Relaxed structures from a DFT study of an O vacancy holding one H in amorphous In-Ga oxide (In:Ga = 3:1)

They can include metastable forms and reference structures, such as a clean host or a free molecule. Learned potentials proposed many of the starting structures, and made any amorphous part.

A periodic cell (Ga18HIn54O107, charge +1), relaxed in r2SCAN:
180
Lattice="13.272 0 0 0 13.272 0 0 0 13.272" pbc="T T T"
O 8.704 7.354 0.072
O 5.845 2.404 0.219
O 8.563 4.765 0.29
O 9.227 9.862 0.271
O 5.186 12.915 0.252
O 3.261 2.313 0.431
O 3.667 5.213 0.382
O 11.427 2.745 0.478
O 1.103 7.096 0.557
O 3.511 10.421 0.739
In 12.18 0.551 0.835
O 5.912 7.256 0.818
Ga 12.777 10.701 0.994
In 9.558 11.774 0.961
Ga 7.45 6.15 1.145
In 12.455 7.578 1.143
In 12.745 4.193 1.207
O 6.305 10.386 1.249
In 6.904 0.766 1.256
O 11.293 5.793 1.296
In 9.626 2.742 1.488
In 4.712 3.745 1.519
O 1.511 4.026 1.647
Ga 9.229 8.614 1.654
H 0.464 9.821 1.902
In 4.215 12.041 1.948
In 2.033 1.884 2.039
O 6.484 4.741 2.033
In 4.951 8.901 1.954
O 11.416 11.409 2.02
In 2.31 6.028 2.082
O 11.023 8.552 2.272
O 0.283 0.788 2.427
O 10.684 1.072 2.458
O 7.99 1.924 2.648
O 8.588 6.904 2.567
O 8.431 12.288 2.643
Ga 10.144 5.846 2.735
O 3.192 7.93 2.682
O 5.779 13.267 2.908
O 9.382 4.218 2.958
O 2.918 0.057 3.072
O 3.732 2.754 3.078
O 12.239 3.744 3.129
O 0.501 6.747 3.156
O 8.336 9.391 3.153
In 6.94 11.018 3.311
O 3.835 5.346 3.468
O 4.839 10.664 3.48
In 7.467 3.76 3.615
O 5.955 7.961 3.667
In 11.27 10.347 3.837
In 12.139 1.839 3.867
In 1.524 8.595 3.886
O 1.971 10.684 3.926
In 9.125 0.437 3.96
In 1.074 12.689 4.026
In 4.729 1.257 4.219
Ga 7.737 7.902 4.192
In 12.916 5.153 4.441
O 10.856 6.126 4.433
Ga 3.505 3.931 4.684
In 4.446 6.968 4.686
O 5.921 3.076 4.799
O 12.562 11.831 4.769
O 0.463 1.158 5.013
O 1.591 4.342 4.957
O 13.025 9.162 4.99
In 3.608 11.317 5.119
O 10.744 1.022 5.181
O 7.892 6.14 5.157
O 10.273 9.144 5.158
O 9.903 11.762 5.214
O 7.831 0.988 5.488
O 2.606 7.683 5.521
O 3.293 2.282 5.619
O 9.053 3.623 5.64
Ga 9.555 5.365 5.594
O 7.162 11.075 5.584
O 4.659 13.06 5.757
O 12.226 3.525 5.921
In 11.553 7.782 5.947
O 7.893 8.647 5.96
Ga 8.992 10.264 6.02
Ga 11.356 12.641 6.096
O 3.909 5.141 6.195
O 13.083 6.352 6.227
Ga 0.275 10.562 6.171
O 1.662 11.894 6.216
In 1.053 2.632 6.261
In 1.896 5.823 6.52
O 5.46 7.423 6.54
O 4.242 10.041 6.543
In 6.682 12.922 6.486
In 7.263 2.829 6.559
In 10.445 2.345 6.838
Ga 7.013 6.458 6.83
In 6.191 9.436 6.861
O 10.372 6.123 7.064
O 12.201 11.292 7.262
In 3.905 1.337 7.447
O 6.554 4.688 7.363
O 11.442 0.585 7.548
In 2.994 8.725 7.467
O 5.979 1.513 7.602
In 12.247 4.915 7.663
O 1.088 9.626 7.659
O 1.022 4.205 7.769
Ga 4.752 4.65 7.822
O 1.74 1.401 7.895
O 11.386 8.559 7.95
O 9.347 10.489 7.875
O 8.665 2.3 8.134
O 1.933 6.995 8.212
In 1.56 12.582 8.164
O 3.833 3.215 8.445
O 7.78 7.061 8.385
O 11.093 3.467 8.493
Ga 11.164 10.383 8.52
O 7.048 12.531 8.484
O 3.594 12.747 8.531
In 0.137 8.116 8.841
O 6.011 10.103 8.829
In 9.864 7.124 8.914
O 12.177 6.362 9.247
O 4.852 5.811 9.257
In 7.156 1.354 9.439
In 1.919 3.12 9.363
O 3.738 8.566 9.419
In 11.71 0.424 9.549
In 5.233 12.017 9.52
In 8.631 11.576 9.565
O 10.81 11.744 9.809
In 9.576 3.538 9.859
In 3.04 6.618 10.013
O 0.416 12.566 9.954
In 6.822 6.036 10.052
O 12.382 9.585 10.106
O 0.075 1.988 10.152
Ga 5.288 9.101 10.21
O 7.569 3.217 10.441
O 8.953 5.717 10.386
O 8.5 0.151 10.498
O 5.587 0.515 10.642
O 1.95 4.881 10.639
O 9.829 8.52 10.599
O 1.018 7.494 10.74
O 10.593 1.672 10.849
O 6.458 7.948 11.026
O 2.779 2.262 11.127
In 13.069 5.778 11.054
O 11.103 4.468 11.229
O 7.637 10.641 11.155
O 4.849 10.706 11.286
In 13.259 11.027 11.335
In 1.322 0.713 11.406
Ga 11.429 8.694 11.469
O 1.871 10.174 11.634
In 12.18 2.76 11.757
O 6.102 5.271 11.946
O 3.728 7.439 11.917
In 8.19 8.809 11.911
Ga 9.309 0.665 12.026
O 2.924 12.852 11.98
In 4.386 1.168 12.219
O 11.709 7.045 12.248
Ga 3.294 11.111 12.319
In 7.243 3.544 12.443
In 9.943 5.814 12.368
In 1.917 8.314 12.439
O 0.211 4.396 12.53
In 2.256 3.849 12.58
In 6.466 11.425 12.693
Ga 4.928 6.397 12.8
O 12.384 9.505 12.861
O 10.647 13.021 12.938
O 0.368 1.621 12.973
O 8.61 2.032 13.065
O 0.031 12.077 13.163
O 7.972 12.776 13.219

A periodic cell (Ga18HIn54O107, charge +1), relaxed in HSE06:
180
Lattice="13.272 0 0 0 13.272 0 0 0 13.272" pbc="T T T"
O 8.714 7.374 0.062
O 5.835 2.408 0.191
O 8.532 4.799 0.249
O 5.178 12.909 0.226
O 9.197 9.88 0.293
O 3.245 2.298 0.429
O 3.661 5.193 0.391
O 11.439 2.737 0.483
O 1.085 7.111 0.586
In 12.19 0.536 0.827
O 5.901 7.241 0.819
O 3.536 10.468 0.759
Ga 12.741 10.674 0.994
In 9.54 11.78 0.988
Ga 7.444 6.149 1.139
In 12.42 7.577 1.094
In 6.881 0.787 1.235
In 12.741 4.184 1.209
O 11.316 5.782 1.314
O 6.305 10.371 1.256
In 9.649 2.689 1.488
In 4.704 3.725 1.5
O 1.505 4.025 1.632
Ga 9.229 8.605 1.65
H 0.451 9.822 1.911
O 6.473 4.713 2.012
In 4.947 8.905 1.966
O 11.393 11.373 2.036
In 4.232 12.07 1.958
In 2.043 1.887 2.057
In 2.298 6.032 2.103
O 11.02 8.534 2.253
O 0.295 0.787 2.41
O 10.703 1.049 2.465
O 8.012 1.888 2.63
O 8.583 6.88 2.554
Ga 10.14 5.829 2.728
O 3.185 7.947 2.674
O 8.433 12.259 2.684
O 5.747 0.066 2.869
O 9.376 4.194 2.913
O 2.907 0.061 3.07
O 3.729 2.776 3.079
O 12.272 3.728 3.14
O 0.547 6.728 3.209
O 8.328 9.357 3.154
In 6.956 10.98 3.317
O 3.807 5.369 3.496
O 4.861 10.701 3.485
In 7.474 3.72 3.563
O 5.939 7.962 3.675
In 12.153 1.822 3.854
In 1.53 8.59 3.904
In 11.289 10.351 3.862
In 9.136 0.419 3.971
O 1.977 10.684 3.979
In 1.086 12.691 4.033
In 4.733 1.283 4.224
Ga 7.723 7.893 4.2
In 12.914 5.151 4.446
O 10.854 6.107 4.425
Ga 3.471 3.949 4.69
In 4.438 6.975 4.702
O 5.976 3.051 4.781
O 12.577 11.846 4.77
O 0.498 1.184 4.984
O 1.578 4.338 4.987
O 13.029 9.171 4.998
In 3.625 11.324 5.128
O 10.76 1.027 5.178
O 7.911 6.166 5.173
O 10.291 9.153 5.174
O 9.918 11.76 5.221
O 7.861 0.975 5.499
O 2.608 7.682 5.537
O 3.323 2.296 5.618
O 9.075 3.634 5.65
Ga 9.562 5.375 5.601
O 7.161 11.091 5.589
O 4.674 13.066 5.739
O 12.237 3.528 5.941
In 11.558 7.789 5.963
O 7.882 8.679 5.95
Ga 8.992 10.27 6.024
Ga 11.364 12.643 6.096
O 3.891 5.146 6.209
O 13.074 6.351 6.231
Ga 0.285 10.565 6.186
In 1.035 2.641 6.271
O 1.659 11.898 6.253
In 7.286 2.826 6.543
In 1.886 5.831 6.53
O 5.475 7.426 6.529
O 4.234 10.015 6.524
In 6.686 12.933 6.485
In 10.451 2.346 6.835
Ga 7.007 6.447 6.83
In 6.185 9.443 6.854
O 10.379 6.145 7.064
O 12.184 11.278 7.247
O 6.545 4.678 7.331
In 3.923 1.368 7.446
O 11.453 0.589 7.546
In 2.984 8.73 7.478
O 5.991 1.525 7.59
In 12.248 4.918 7.665
O 1.076 9.594 7.658
O 1.018 4.21 7.78
Ga 4.756 4.654 7.818
O 1.755 1.426 7.886
O 9.332 10.492 7.881
O 11.382 8.556 7.971
O 8.669 2.294 8.127
O 1.937 6.996 8.222
In 1.589 12.626 8.17
O 7.777 7.053 8.378
O 3.836 3.225 8.453
O 11.068 3.493 8.475
Ga 11.149 10.387 8.508
O 7.049 12.545 8.483
O 3.615 12.776 8.513
O 5.982 10.131 8.81
In 9.849 7.128 8.907
In 0.134 8.108 8.852
O 4.863 5.818 9.247
O 12.195 6.35 9.251
In 7.163 1.358 9.432
In 1.926 3.137 9.365
O 3.748 8.558 9.419
In 11.717 0.412 9.54
In 5.237 12.046 9.522
In 8.626 11.594 9.567
O 10.797 11.753 9.783
In 9.578 3.528 9.854
O 0.431 12.555 9.946
In 3.051 6.612 10.007
O 0.073 1.988 10.139
In 6.813 6.084 10.061
O 12.398 9.594 10.12
Ga 5.29 9.131 10.2
O 8.942 5.726 10.367
O 8.478 0.151 10.52
O 7.602 3.188 10.455
O 5.567 0.55 10.614
O 1.96 4.885 10.649
O 9.836 8.509 10.601
O 1.006 7.482 10.747
O 10.607 1.643 10.843
O 6.473 7.988 11.011
O 2.766 2.272 11.133
In 13.069 5.764 11.053
O 11.076 4.444 11.235
O 7.641 10.655 11.163
O 4.853 10.726 11.282
In 0.035 11.009 11.335
In 1.32 0.725 11.381
Ga 11.443 8.679 11.453
O 1.888 10.151 11.689
In 12.17 2.748 11.751
O 6.09 5.274 11.922
O 3.712 7.403 11.92
In 8.208 8.83 11.911
O 2.908 12.849 11.948
Ga 9.306 0.672 12.032
In 4.372 1.159 12.206
O 11.695 7.021 12.228
In 9.915 5.819 12.332
Ga 3.308 11.123 12.336
In 7.239 3.551 12.434
In 1.913 8.276 12.439
O 0.203 4.379 12.52
In 2.247 3.846 12.588
In 6.474 11.416 12.714
Ga 4.917 6.373 12.81
O 0.33 1.583 12.93
O 12.374 9.465 12.87
O 10.616 13.033 12.982
O 8.613 2.047 13.064
O 13.257 12.041 13.153
O 7.955 12.781 13.251

A periodic cell (Ga18HIn54O107, charge -1), relaxed in r2SCAN:
180
Lattice="13.272 0 0 0 13.272 0 0 0 13.272" pbc="T T T"
O 8.818 7.344 0.068
O 11.099 3.761 0.23
O 5.855 2.405 0.288
O 8.499 4.777 0.263
O 5.223 12.937 0.275
O 3.248 2.37 0.44
O 3.758 5.249 0.398
O 8.675 9.938 0.357
O 0.925 7.083 0.553
O 6.01 7.254 0.838
O 2.923 10.898 0.808
In 12.323 8.164 0.906
In 9.651 11.666 0.933
In 12.224 0.147 1.014
In 12.79 4.695 1.108
Ga 7.504 6.116 1.175
O 5.852 10.448 1.234
In 6.977 0.765 1.264
O 11.402 6.258 1.394
Ga 1.096 11.21 1.394
In 9.724 2.84 1.456
O 1.531 4.223 1.522
H 0.415 9.588 1.473
In 4.731 3.759 1.607
Ga 9.041 8.653 1.657
In 1.879 2.208 1.969
In 2.391 6.108 2.037
In 4.345 11.949 1.995
O 6.522 4.727 2.104
O 11.389 11.688 2.087
In 5.128 8.748 2.226
O 10.817 8.864 2.199
O 10.831 1.264 2.339
O 0.383 0.953 2.426
O 8.117 1.913 2.648
O 8.588 6.941 2.602
O 3.195 7.986 2.567
O 8.474 12.25 2.643
Ga 10.202 5.971 2.728
O 12.367 3.825 2.946
O 9.434 4.329 2.928
O 5.892 13.214 2.956
O 3.67 2.629 3.08
O 7.978 9.345 3.108
O 0.718 6.597 3.292
O 3.865 5.228 3.461
In 6.924 11.149 3.463
O 3.168 12.932 3.544
In 7.55 3.709 3.628
O 4.883 10.559 3.627
O 5.96 7.667 3.798
In 11.302 10.389 3.753
In 1.046 12.618 3.78
In 9.234 0.402 3.914
In 12.22 1.97 3.862
In 1.525 8.41 3.986
In 4.698 1.132 4.265
Ga 7.747 7.874 4.28
In 12.967 5.11 4.422
O 10.884 6.135 4.449
O 1.861 10.382 4.457
Ga 3.498 3.809 4.69
O 5.948 2.975 4.754
O 12.648 11.775 4.773
In 4.505 6.714 4.86
O 12.905 9.074 4.881
O 0.471 1.058 4.982
O 1.616 4.194 4.981
O 10.162 9.109 5.011
O 10.847 0.976 5.1
O 7.916 6.115 5.212
In 3.578 11.399 5.21
O 9.977 11.748 5.218
O 7.99 0.954 5.537
O 2.675 7.489 5.543
O 9.029 3.568 5.551
Ga 9.576 5.306 5.552
O 3.332 2.188 5.674
O 7.242 11.075 5.655
O 12.217 3.457 5.773
In 11.522 7.789 5.866
O 4.804 13.044 5.903
O 7.88 8.622 6.036
Ga 9.044 10.251 6.021
Ga 0.458 10.543 5.998
Ga 11.472 12.575 6.088
O 3.94 5.008 6.222
O 13.09 6.296 6.22
In 1.088 2.475 6.27
O 1.735 11.965 6.376
In 7.259 2.788 6.541
In 1.886 5.683 6.546
O 4.274 10.02 6.558
In 6.807 12.927 6.563
O 5.465 7.375 6.664
In 10.397 2.22 6.769
Ga 7.037 6.423 6.884
In 6.195 9.431 6.918
O 10.352 6.009 7.055
O 12.323 11.225 7.228
O 6.566 4.633 7.357
In 3.055 8.634 7.411
In 3.941 1.236 7.508
O 1.125 9.457 7.471
O 11.407 0.508 7.554
In 12.224 4.843 7.59
O 6.024 1.513 7.665
O 0.981 4.077 7.762
Ga 4.779 4.544 7.877
O 11.331 8.511 7.853
O 9.409 10.518 7.858
O 1.75 1.338 7.963
O 8.672 2.279 8.122
O 1.998 6.9 8.187
In 1.552 12.521 8.313
O 11.105 3.352 8.37
O 7.795 7.005 8.433
O 3.83 3.131 8.495
Ga 11.244 10.363 8.467
O 7.08 12.491 8.553
O 3.618 12.7 8.627
In 0.164 8.061 8.709
In 9.886 7.056 8.869
O 5.999 10.075 8.897
O 12.21 6.348 9.121
O 4.901 5.742 9.273
In 1.881 3.004 9.398
O 3.741 8.531 9.411
In 7.196 1.323 9.48
In 11.729 0.427 9.577
In 8.691 11.52 9.6
In 5.264 11.994 9.606
In 9.615 3.51 9.79
O 10.864 11.702 9.827
In 3.088 6.586 9.986
O 12.42 9.525 9.955
In 6.863 5.967 10.088
O 0.362 12.513 10.064
O 0.035 1.931 10.252
Ga 5.254 9.074 10.265
O 7.598 3.196 10.446
O 8.986 5.656 10.414
O 9.732 8.534 10.438
O 8.536 0.103 10.526
O 2.032 4.846 10.565
O 5.62 0.522 10.692
O 1.044 7.433 10.652
O 10.559 1.697 10.864
O 11.23 4.485 10.939
In 13.087 5.728 10.927
O 6.405 7.881 11.08
O 7.587 10.585 11.128
O 2.68 2.223 11.215
Ga 11.368 8.611 11.233
O 4.782 10.655 11.381
In 13.047 10.976 11.446
In 1.172 0.661 11.634
O 1.748 10.098 11.671
In 12.1 2.801 11.847
O 2.936 12.88 11.801
O 6.08 5.221 11.941
O 3.725 7.423 11.932
In 8.184 8.726 11.878
Ga 9.342 0.627 12.055
O 11.713 7.009 12.089
In 4.361 1.151 12.246
Ga 3.148 11.147 12.241
In 7.241 3.499 12.448
O 0.283 4.388 12.44
In 10.085 5.624 12.415
In 1.855 8.198 12.4
In 2.345 3.944 12.518
O 11.884 9.653 12.642
In 6.523 11.374 12.746
Ga 5.003 6.44 12.793
O 10.715 12.947 12.866
O 0.03 1.615 13.112
O 8.648 2.008 13.098
O 0.347 12.133 13.13
O 8.026 12.744 13.246

A periodic cell (Ga18HIn54O107, charge -1), relaxed in HSE06:
180
Lattice="13.272 0 0 0 13.272 0 0 0 13.272" pbc="T T T"
O 7.987 12.747 0.022
O 8.81 7.359 0.072
O 11.085 3.749 0.215
O 8.481 4.8 0.215
O 5.845 2.411 0.273
O 5.193 12.935 0.266
O 3.229 2.376 0.433
O 3.748 5.228 0.406
O 8.723 9.943 0.366
O 0.944 7.112 0.568
O 5.996 7.226 0.839
O 2.92 10.935 0.818
In 12.22 0.123 1.009
In 12.35 8.149 0.954
In 9.618 11.69 0.976
In 12.765 4.655 1.1
Ga 7.509 6.116 1.172
O 5.818 10.424 1.199
In 6.942 0.783 1.262
In 9.737 2.803 1.444
O 11.447 6.25 1.437
Ga 1.095 11.215 1.407
O 1.512 4.234 1.519
H 0.444 9.579 1.53
In 4.736 3.759 1.598
Ga 9.062 8.647 1.66
In 1.898 2.237 1.991
In 4.356 11.944 2.006
O 6.531 4.702 2.091
In 2.38 6.112 2.052
O 11.368 11.687 2.105
In 5.13 8.739 2.221
O 10.834 8.859 2.213
O 10.848 1.257 2.341
O 0.393 0.989 2.382
O 8.131 1.885 2.634
O 8.598 6.928 2.597
O 3.203 7.982 2.578
Ga 10.205 5.951 2.73
O 8.474 12.228 2.701
O 9.426 4.31 2.881
O 5.876 13.234 2.939
O 12.377 3.823 2.958
O 3.683 2.645 3.075
O 7.969 9.33 3.096
O 0.741 6.606 3.321
O 3.856 5.24 3.473
In 6.932 11.134 3.497
In 7.565 3.675 3.6
O 4.905 10.569 3.624
O 3.174 12.919 3.562
In 1.036 12.621 3.732
In 12.23 1.963 3.849
O 5.948 7.662 3.793
In 11.321 10.392 3.768
In 9.238 0.396 3.934
In 1.535 8.417 4.008
In 4.693 1.134 4.263
Ga 7.731 7.874 4.278
In 12.971 5.114 4.422
O 10.879 6.122 4.453
O 1.868 10.375 4.495
O 5.99 2.951 4.74
Ga 3.488 3.826 4.695
O 12.663 11.789 4.785
O 0.516 1.086 4.929
In 4.494 6.726 4.864
O 12.908 9.077 4.886
O 1.617 4.204 4.995
O 10.184 9.131 5.035
O 10.854 0.989 5.096
O 7.931 6.145 5.228
In 3.571 11.409 5.22
O 9.98 11.758 5.238
O 8.003 0.95 5.548
O 9.036 3.583 5.549
Ga 9.575 5.321 5.568
O 2.677 7.49 5.559
O 3.354 2.204 5.662
O 7.239 11.102 5.668
O 12.247 3.453 5.777
In 11.529 7.799 5.876
O 4.808 13.053 5.899
O 7.863 8.664 6.011
Ga 9.045 10.262 6.032
Ga 0.459 10.548 6.014
Ga 11.475 12.569 6.095
O 3.932 5.02 6.226
O 13.085 6.292 6.215
In 1.072 2.486 6.26
O 1.74 11.94 6.433
In 7.272 2.788 6.532
O 4.265 10.005 6.542
In 1.881 5.692 6.554
O 5.479 7.381 6.646
In 6.802 12.945 6.567
In 10.399 2.217 6.763
Ga 7.03 6.417 6.882
In 6.184 9.439 6.912
O 10.359 6.029 7.06
O 12.293 11.201 7.218
O 6.561 4.629 7.332
In 3.036 8.648 7.421
O 11.434 0.519 7.545
In 3.953 1.268 7.496
O 1.102 9.421 7.473
In 12.228 4.846 7.583
O 6.03 1.529 7.662
O 0.98 4.082 7.763
O 1.76 1.364 7.942
Ga 4.784 4.553 7.871
O 11.324 8.498 7.872
O 9.386 10.503 7.875
O 8.671 2.265 8.113
O 2.004 6.901 8.194
O 11.07 3.385 8.334
In 1.58 12.567 8.332
O 7.794 7.009 8.422
O 3.83 3.146 8.491
Ga 11.226 10.357 8.47
O 7.077 12.511 8.553
O 3.633 12.746 8.625
In 0.156 8.052 8.724
In 9.872 7.064 8.866
O 5.977 10.108 8.879
O 12.232 6.331 9.122
O 4.912 5.75 9.263
In 1.887 3.015 9.391
O 3.757 8.521 9.405
In 7.192 1.324 9.481
In 11.733 0.404 9.565
In 8.678 11.535 9.602
In 5.263 12.024 9.601
In 9.607 3.494 9.771
O 10.835 11.717 9.795
In 3.097 6.579 9.977
O 12.414 9.527 9.966
In 6.857 6.021 10.093
O 0.37 12.495 10.06
O 0.029 1.92 10.226
Ga 5.26 9.102 10.251
O 8.971 5.653 10.386
O 7.625 3.162 10.458
O 9.751 8.509 10.47
O 8.492 0.094 10.558
O 2.042 4.846 10.573
O 5.598 0.545 10.685
O 1.03 7.421 10.66
O 10.559 1.665 10.84
O 11.207 4.458 10.924
In 13.077 5.714 10.929
O 6.426 7.923 11.061
O 7.593 10.598 11.143
O 2.658 2.226 11.212
Ga 11.393 8.58 11.25
O 4.783 10.684 11.366
In 13.123 10.927 11.449
In 1.155 0.669 11.611
O 1.801 10.076 11.679
In 12.079 2.787 11.819
O 2.906 12.887 11.797
O 6.072 5.223 11.917
O 3.718 7.384 11.927
In 8.2 8.751 11.891
Ga 9.333 0.633 12.057
O 11.691 6.956 12.078
In 4.335 1.146 12.239
Ga 3.164 11.166 12.259
In 7.233 3.501 12.436
O 0.272 4.369 12.431
In 10.056 5.614 12.367
In 1.863 8.177 12.389
In 2.332 3.941 12.515
O 11.996 9.577 12.648
In 6.509 11.387 12.747
Ga 4.989 6.41 12.801
O 10.668 12.953 12.91
O 13.236 1.565 13.054
O 8.641 2.015 13.093
O 0.33 12.095 13.133

A periodic cell (Ga18In54O108), relaxed in r2SCAN:
180
Lattice="13.272 0 0 0 13.272 0 0 0 13.272" pbc="T T T"
O 8.802 7.331 0.078
O 11.105 3.966 0.249
O 5.88 2.325 0.279
O 8.475 4.744 0.265
O 5.277 12.891 0.257
O 8.467 9.931 0.352
O 3.208 2.232 0.539
O 3.702 5.145 0.452
O 0.786 6.858 0.647
Ga 1.054 10.79 0.604
O 5.991 7.158 0.865
In 12.196 8.248 0.919
O 2.848 11.233 0.864
In 9.65 11.551 0.889
In 12.285 0.097 1.007
In 12.836 4.93 1.134
In 7.035 0.703 1.249
Ga 7.468 6.027 1.225
O 5.73 10.423 1.218
In 9.743 2.899 1.389
O 11.341 6.398 1.523
In 4.708 3.62 1.578
O 1.464 4.062 1.649
Ga 8.911 8.617 1.64
O 0.378 9.576 1.785
In 4.34 12.018 2.03
O 0.855 0.167 2.067
O 6.489 4.61 2.115
In 2.371 5.997 2.144
O 10.646 9.057 2.111
O 11.311 11.802 2.083
O 11.061 1.43 2.161
In 1.823 2.018 2.162
In 5.107 8.699 2.194
O 3.127 8.003 2.325
O 8.218 1.837 2.632
O 8.529 6.9 2.638
O 8.419 12.223 2.587
Ga 10.171 5.942 2.82
O 9.401 4.302 2.925
O 12.181 4.099 2.957
O 5.891 13.257 2.97
O 3.663 2.663 3.147
O 7.845 9.296 3.082
O 0.731 6.663 3.346
O 3.852 5.289 3.532
In 6.878 11.126 3.451
In 7.561 3.609 3.621
In 1.444 8.645 3.614
O 4.844 10.568 3.632
O 3.19 12.983 3.631
In 11.335 10.424 3.667
In 12.037 2.242 3.843
O 5.872 7.648 3.817
In 9.173 0.312 3.947
In 1.109 12.752 4.032
In 4.698 1.182 4.299
O 0.73 1.615 4.298
Ga 7.661 7.837 4.28
O 1.814 10.558 4.386
In 12.94 5.236 4.457
O 10.766 6.191 4.586
Ga 3.444 3.875 4.712
O 12.615 11.904 4.733
O 5.979 2.926 4.786
O 12.906 9.173 4.814
In 4.412 6.791 4.933
O 10.844 1.008 4.995
O 1.581 4.335 4.992
O 10.172 9.186 4.965
O 9.904 11.788 5.147
In 3.597 11.423 5.193
O 7.859 6.145 5.301
O 8.978 3.571 5.521
O 2.59 7.651 5.489
O 8.089 0.975 5.648
O 7.197 11.132 5.628
O 3.28 2.257 5.711
Ga 9.492 5.323 5.679
O 12.216 3.427 5.779
In 11.555 7.905 5.815
O 4.775 13.095 5.935
O 7.835 8.673 5.99
Ga 8.994 10.264 5.962
Ga 0.422 10.567 5.977
Ga 11.379 12.515 6.066
In 1.064 2.582 6.183
O 3.869 5.074 6.27
O 12.968 6.33 6.277
O 1.582 12.144 6.295
In 1.814 5.832 6.524
In 7.212 2.85 6.582
O 4.242 10.132 6.625
In 6.781 12.975 6.567
In 10.263 2.174 6.706
O 5.407 7.46 6.715
Ga 6.95 6.458 6.943
In 6.175 9.496 6.919
O 12.186 11.13 7.14
O 10.208 5.613 7.329
O 6.49 4.668 7.388
In 3.029 8.697 7.414
O 11.314 0.464 7.471
In 3.885 1.256 7.511
O 1.108 9.577 7.493
O 5.988 1.553 7.674
O 0.979 4.156 7.747
In 12.198 4.779 7.676
O 11.237 8.437 7.822
O 9.322 10.536 7.788
O 1.579 1.403 7.884
Ga 4.704 4.57 7.9
O 8.659 2.384 8.134
O 1.957 6.99 8.201
In 1.42 12.578 8.298
O 11.249 3.06 8.422
Ga 11.136 10.288 8.441
O 3.807 3.12 8.521
O 7.751 7.024 8.469
O 6.975 12.517 8.551
O 3.487 12.733 8.603
In 0.156 8.117 8.756
In 9.848 7.002 8.893
O 5.973 10.112 8.9
O 12.246 6.353 9.14
In 11.93 1.095 9.312
O 4.851 5.76 9.29
In 1.894 3.085 9.413
O 3.716 8.571 9.436
In 7.138 1.334 9.494
In 8.569 11.512 9.549
In 5.144 12.009 9.601
In 9.614 3.526 9.782
O 10.681 11.513 9.837
O 12.392 9.554 9.936
In 3.058 6.621 10.009
O 0.12 12.739 9.976
In 6.818 5.941 10.114
O 0.136 2.196 10.329
Ga 5.27 9.065 10.254
O 7.59 3.178 10.447
O 8.941 5.617 10.443
O 8.537 0.127 10.457
O 9.761 8.441 10.453
O 2.038 4.859 10.625
O 5.551 0.52 10.667
O 1.052 7.456 10.718
O 10.621 1.721 10.889
O 11.228 4.502 10.9
In 13.119 5.716 10.939
O 6.401 7.863 11.067
O 7.571 10.545 11.107
O 2.689 2.181 11.247
Ga 11.424 8.594 11.219
O 4.789 10.627 11.383
In 12.096 11.44 11.37
In 1.148 0.617 11.611
O 2.906 12.78 11.666
In 8.194 8.685 11.84
Ga 9.386 0.579 11.982
In 12.081 2.876 11.964
O 6.043 5.15 11.953
O 3.733 7.339 11.973
O 11.747 7.02 12.139
In 4.318 1.078 12.27
O 1.748 9.947 12.268
Ga 3.224 11.105 12.285
In 7.242 3.448 12.445
In 10.063 5.658 12.414
O 0.285 4.397 12.491
In 2.29 3.814 12.609
In 1.859 7.943 12.576
O 11.657 9.734 12.637
O 10.771 12.757 12.689
Ga 4.96 6.321 12.849
In 6.58 11.294 12.782
O 0.177 12.087 12.883
O -0.001 1.576 13.096
O 8.734 1.976 13.054
O 8.099 12.717 13.197
